Relaxed surfaces of LaCu5In (Pnnm)

Miller indices refer to the conventional cell with roughly a = 10.6 Å, b = 16.8 Å, c = 5.1 Å. A slab's termination, or an adsorbate's site, needn't be the most stable one. Unless it was free, the lattice is the bulk crystal's, which may come from another functional.

A (010) slab (40 Cu, 8 In and 8 La atoms), relaxed in r2SCAN with the first 28 atoms held:
56
Lattice="5.0829 0 0 0 10.5964 0 0 0 31.9769" pbc="T T F"
In 0 7.345 12.053
Cu 2.541 8.598 12.362
La 0 0 12.947
La 2.541 5.298 12.947
Cu 2.541 1.998 13.533
In 0 3.252 13.842
Cu 2.541 10.156 14.369
Cu 1.273 8.015 14.487
Cu 3.81 8.015 14.487
Cu 0 5.861 14.573
Cu 2.541 3.527 15.522
Cu 1.275 1.383 15.616
Cu 3.808 1.383 15.616
Cu 0 9.827 15.781
In 2.541 6.151 16.196
Cu 0 7.409 16.558
La 0 4.057 17.059
La 2.541 9.355 17.212
Cu 2.541 2.111 17.713
In 0 0.853 18.075
Cu 2.541 4.529 18.489
Cu 1.266 6.681 18.654
Cu 3.817 6.681 18.654
Cu 0 8.825 18.749
Cu 2.541 0.563 19.697
Cu 1.269 2.717 19.783
Cu 3.814 2.717 19.783
Cu 0 4.858 19.901
In 0 9.711 7.932
Cu 2.541 8.687 8.306
La 2.541 1.242 8.651
La 0 6.513 8.837
Cu 0 3.263 9.389
In 2.541 4.441 9.571
Cu 0 0.814 10.091
Cu 1.265 9.209 10.348
Cu 3.818 9.209 10.348
Cu 2.541 7.044 10.363
Cu 0 4.763 11.332
Cu 1.285 2.601 11.401
Cu 3.798 2.601 11.401
Cu 2.541 0.468 11.482
In 2.541 8.548 20.368
Cu 0 7.264 20.744
La 2.541 5.279 21.336
La 0 10.595 21.297
Cu 0 3.365 21.839
In 2.541 1.977 22.539
Cu 1.3 7.915 22.756
Cu 3.783 7.915 22.756
Cu 2.541 10.01 22.877
Cu 0 5.917 23.109
Cu 0 1.851 23.66
Cu 1.292 3.997 23.838
Cu 3.79 3.997 23.838
Cu 2.541 6.135 24.013

A (010) slab (40 Cu, 8 In and 8 La atoms), relaxed in r2SCAN:
56
Lattice="5.0829 0 0 0 10.5964 0 0 0 32.2386" pbc="T T F"
La 0 6.481 7.987
Cu 0 3.384 8.47
In 2.541 4.343 8.551
Cu 0 0.791 9.143
Cu 1.244 9.17 9.337
Cu 3.839 9.17 9.337
Cu 2.541 7.05 9.419
Cu 2.541 0.513 10.162
Cu 1.283 2.614 10.392
Cu 3.8 2.614 10.392
Cu 0 4.783 10.433
In 0 7.342 11.092
Cu 2.541 8.647 11.375
La 0 10.583 11.884
La 2.541 5.31 11.97
Cu 2.541 1.942 12.464
In 0 3.224 12.837
Cu 2.541 10.144 13.394
Cu 1.269 8.009 13.476
Cu 3.814 8.009 13.476
Cu 0 5.842 13.595
Cu 2.541 3.514 14.482
Cu 1.273 1.382 14.577
Cu 3.81 1.382 14.577
Cu 0 9.83 14.731
In 2.541 6.135 15.194
Cu 0 7.41 15.562
La 0 4.036 16.059
La 2.541 9.334 16.18
Cu 2.541 2.112 16.677
In 0 0.837 17.045
Cu 2.541 4.532 17.507
Cu 1.268 6.68 17.662
Cu 3.814 6.68 17.662
Cu 0 8.812 17.756
Cu 2.541 0.544 18.644
Cu 1.272 2.71 18.762
Cu 3.81 2.71 18.762
Cu 0 4.845 18.844
In 2.541 8.522 19.401
Cu 0 7.241 19.775
La 0 0.012 20.269
La 2.541 5.285 20.354
Cu 0 3.349 20.864
In 2.541 2.044 21.147
Cu 1.259 7.912 21.846
Cu 3.824 7.912 21.846
Cu 2.541 10.082 21.806
Cu 0 5.811 22.076
Cu 0 1.752 22.82
Cu 1.298 3.872 22.902
Cu 3.785 3.872 22.902
Cu 2.541 6.089 23.096
In 0 9.641 23.688
Cu 2.541 8.682 23.768
La 2.541 1.182 24.252

A (110) slab (80 Cu, 16 In and 16 La atoms), relaxed in r2SCAN with the first 58 atoms held:
112
Lattice="5.0829 0 0 0 19.8213 0 0 0 33.4295" pbc="T T F"
La 0 5.665 12.298
La 2.541 15.575 12.298
Cu 1.266 12.581 12.556
Cu 3.817 12.581 12.556
Cu 2.541 4.228 12.685
Cu 0 10.42 13.061
Cu 0 2.859 13.162
Cu 0 14.609 13.43
La 2.541 1.398 13.528
Cu 1.273 8.346 13.656
Cu 3.81 8.346 13.656
Cu 0 17.138 13.673
Cu 0 19.636 13.902
Cu 2.541 6.238 14.299
In 2.541 10.786 14.318
Cu 2.541 13.592 14.463
In 2.541 18.07 14.567
Cu 1.275 4.149 14.893
Cu 3.808 4.149 14.893
Cu 1.269 15.654 15.302
Cu 3.814 15.654 15.302
Cu 0 9.57 15.431
In 0 6.647 15.524
La 0 12.635 15.626
In 0 1.787 15.76
Cu 2.541 0.261 16.381
Cu 2.541 2.766 16.629
Cu 2.541 5.375 16.654
La 2.541 8.497 16.775
La 0 18.408 16.775
Cu 2.541 11.62 16.896
Cu 2.541 14.228 16.921
Cu 2.541 16.733 17.169
In 0 15.207 17.791
La 0 4.359 17.924
In 0 10.347 18.026
Cu 0 7.424 18.12
Cu 1.269 1.34 18.248
Cu 3.814 1.34 18.248
Cu 1.275 12.846 18.657
Cu 3.808 12.846 18.657
In 2.541 18.746 18.983
Cu 2.541 3.403 19.088
In 2.541 6.208 19.232
Cu 2.541 10.756 19.251
Cu 0 17.179 19.648
Cu 1.273 8.648 19.894
Cu 3.81 8.648 19.894
Cu 0 19.677 19.877
La 2.541 15.597 20.022
Cu 0 2.385 20.12
Cu 0 14.136 20.388
Cu 0 6.574 20.489
Cu 2.541 12.766 20.865
Cu 1.266 4.413 20.995
Cu 3.817 4.413 20.995
La 2.541 1.419 21.253
La 0 11.33 21.253
La 2.541 2.95 8.125
Cu 2.541 6.001 8.117
La 0 12.87 8.089
Cu 2.541 8.669 8.224
Cu 2.541 11.061 8.337
In 0 9.545 8.698
In 0 4.932 8.77
La 0 18.531 9.042
Cu 0 1.803 9.209
Cu 1.296 15.517 9.359
Cu 3.787 15.517 9.359
Cu 1.25 7.225 9.748
Cu 3.833 7.225 9.748
In 2.541 13.114 10.041
Cu 2.541 17.545 10.114
In 2.541 0.484 10.186
Cu 2.541 5.118 10.361
Cu 0 11.506 10.708
Cu 0 14.019 10.94
Cu 1.272 3.005 10.954
Cu 3.811 3.005 10.954
La 2.541 9.942 11.085
Cu 0 16.569 11.153
Cu 0 8.504 11.444
Cu 0 0.917 11.534
Cu 2.541 7.11 11.926
Cu 1.263 18.581 12.024
Cu 3.82 18.581 12.024
Cu 1.277 18.208 21.513
Cu 3.806 18.208 21.513
Cu 2.541 9.892 21.655
Cu 0 16.084 21.999
Cu 0 8.54 22.102
Cu 0 0.385 22.352
La 2.541 7.042 22.423
Cu 0 2.964 22.609
Cu 1.285 13.992 22.586
Cu 3.798 13.992 22.586
Cu 0 5.423 22.95
Cu 2.541 11.932 23.208
Cu 2.541 19.193 23.423
In 2.541 16.316 23.531
In 2.541 3.893 23.625
Cu 1.238 9.866 23.814
Cu 3.845 9.866 23.814
Cu 1.319 1.454 24.056
Cu 3.764 1.454 24.056
Cu 0 15.172 24.246
La 0 18.22 24.445
In 0 12.295 24.541
In 0 7.48 24.78
Cu 2.541 6.099 25.033
Cu 2.541 8.464 25.307
Cu 2.541 11.079 25.433

A (120) slab (80 Cu, 16 In and 16 La atoms), relaxed in r2SCAN with the first 36 atoms held:
112
Lattice="5.0829 0 0 0 27.0135 0 0 0 28.7816" pbc="T T F"
Cu 2.541 1.67 12.032
Cu 2.541 26.238 12.629
Cu 2.541 17.831 12.804
Cu 0 21.35 12.767
Cu 0 14.265 12.852
Cu 0 7.812 13.002
In 0 0.436 13.125
In 2.541 4.17 13.076
Cu 1.266 10.016 13.155
Cu 3.817 10.016 13.155
Cu 2.541 23.769 13.47
Cu 0 5.345 13.611
La 2.541 13.008 13.681
In 0 18.623 13.824
Cu 1.275 16.056 14.057
Cu 3.808 16.056 14.057
Cu 0 2.913 14.223
La 2.541 7.276 14.391
La 2.541 20.783 14.391
Cu 0 11.639 14.558
Cu 1.275 25.509 14.725
Cu 3.808 25.509 14.725
In 0 22.943 14.958
La 2.541 1.543 15.101
Cu 0 9.206 15.171
Cu 2.541 17.797 15.312
Cu 1.266 4.536 15.627
Cu 3.817 4.536 15.627
In 2.541 10.382 15.705
In 0 14.116 15.657
Cu 0 6.74 15.779
Cu 0 0.286 15.93
Cu 0 20.216 16.015
Cu 2.541 23.735 15.978
Cu 2.541 15.328 16.153
Cu 2.541 12.882 16.75
La 2.541 26.045 7.946
Cu 1.232 17.125 8.331
Cu 3.851 17.125 8.331
Cu 0 3.257 8.367
In 0 14.638 8.527
La 2.541 20.41 8.623
Cu 0 0.865 8.679
In 2.541 2.158 8.971
Cu 2.541 9.332 8.983
In 0 5.809 9.058
Cu 1.234 23.261 9.166
Cu 3.849 23.261 9.166
Cu 0 25.418 9.212
Cu 0 18.988 9.355
Cu 2.541 15.423 9.487
Cu 2.541 7.021 9.576
Cu 0 11.99 9.566
Cu 2.541 4.613 9.944
Cu 2.541 17.928 10.204
Cu 0 21.339 10.175
La 0 8.938 10.3
Cu 2.541 24.85 10.497
Cu 1.281 0.03 10.63
Cu 3.802 0.03 10.63
In 2.541 11.269 10.708
Cu 1.283 13.688 10.761
Cu 3.8 13.688 10.761
La 0 3.136 11.167
La 0 16.711 11.186
In 2.541 22.142 11.357
Cu 1.283 19.637 11.491
Cu 3.8 19.637 11.491
Cu 1.281 6.182 11.566
Cu 3.802 6.182 11.566
Cu 2.541 8.431 11.7
Cu 0 11.877 11.994
Cu 2.541 15.416 11.979
La 0 24.334 11.97
Cu 0 2.659 16.802
Cu 2.541 26.152 16.83
La 0 17.202 16.901
Cu 2.541 6.144 17.099
Cu 1.287 8.367 17.241
Cu 3.796 8.367 17.241
Cu 1.277 21.94 17.28
Cu 3.806 21.94 17.28
In 2.541 19.426 17.399
La 0 11.386 17.628
La 0 24.936 17.662
In 2.541 3.403 17.819
Cu 1.267 0.886 18.046
Cu 3.816 0.886 18.046
Cu 1.278 14.477 18.137
Cu 3.805 14.477 18.137
La 0 5.62 18.541
Cu 2.541 23.673 18.52
Cu 0 20.236 18.587
Cu 2.541 16.426 18.836
Cu 2.541 9.878 18.976
Cu 0 2.623 19.312
Cu 2.541 7.44 19.257
Cu 0 22.586 19.423
Cu 2.541 26.197 19.391
Cu 1.228 18.318 19.527
Cu 3.855 18.318 19.527
Cu 0 16.102 19.551
Cu 2.541 5.062 19.828
In 0 8.692 19.751
In 2.541 12.48 19.763
Cu 0 13.546 19.949
La 2.541 21.219 20.117
Cu 0 11.207 20.404
Cu 1.246 24.424 20.447
Cu 3.837 24.424 20.447
In 0 26.888 20.51
La 2.541 1.915 20.72

A (100) slab (40 Cu, 8 In and 8 La atoms), relaxed in r2SCAN with the first 21 atoms held:
56
Lattice="5.0829 0 0 0 16.7511 0 0 0 25.7961" pbc="T T F"
Cu 0 3.611 11.007
Cu 0 7.79 11.12
In 0 15.857 11.072
Cu 2.541 14.177 11.347
Cu 1.266 5.707 11.735
Cu 3.817 5.707 11.735
La 0 12.64 11.877
In 2.541 3.248 12.265
Cu 2.541 11.209 12.349
Cu 0 1.626 12.556
Cu 0 9.797 12.678
La 2.541 0 13.118
La 2.541 8.376 13.118
Cu 0 6.954 13.558
Cu 0 15.125 13.681
Cu 2.541 5.542 13.887
In 2.541 13.503 13.971
La 0 4.112 14.359
Cu 1.266 11.044 14.501
Cu 3.817 11.044 14.501
Cu 2.541 2.574 14.889
La 0 16.567 7.975
La 0 8.51 8.1
Cu 2.541 1.471 8.321
Cu 2.541 10.181 8.468
In 0 11.736 8.521
Cu 0 2.638 8.6
La 2.541 4.245 9.095
Cu 1.251 14.052 9.254
Cu 3.832 14.052 9.254
Cu 0 5.806 9.62
Cu 2.541 16.121 9.711
In 2.541 7.451 9.796
Cu 2.541 12.046 9.974
Cu 1.277 1.494 10.43
Cu 3.805 1.494 10.43
Cu 1.265 9.934 10.556
Cu 3.818 9.934 10.556
Cu 0 8.926 15.061
In 0 0.857 15.328
Cu 0 13.114 15.37
Cu 1.273 6.873 15.669
Cu 3.81 6.873 15.669
Cu 1.298 15.246 15.754
Cu 3.785 15.246 15.754
Cu 2.541 0.617 16.315
Cu 2.541 4.769 16.312
In 2.541 9.231 16.496
Cu 0 10.806 16.567
Cu 1.231 2.778 16.9
Cu 3.852 2.778 16.9
La 2.541 12.51 17.099
In 0 5.252 17.535
Cu 0 14.502 17.637
Cu 2.541 6.7 17.719
Cu 2.541 15.333 17.815
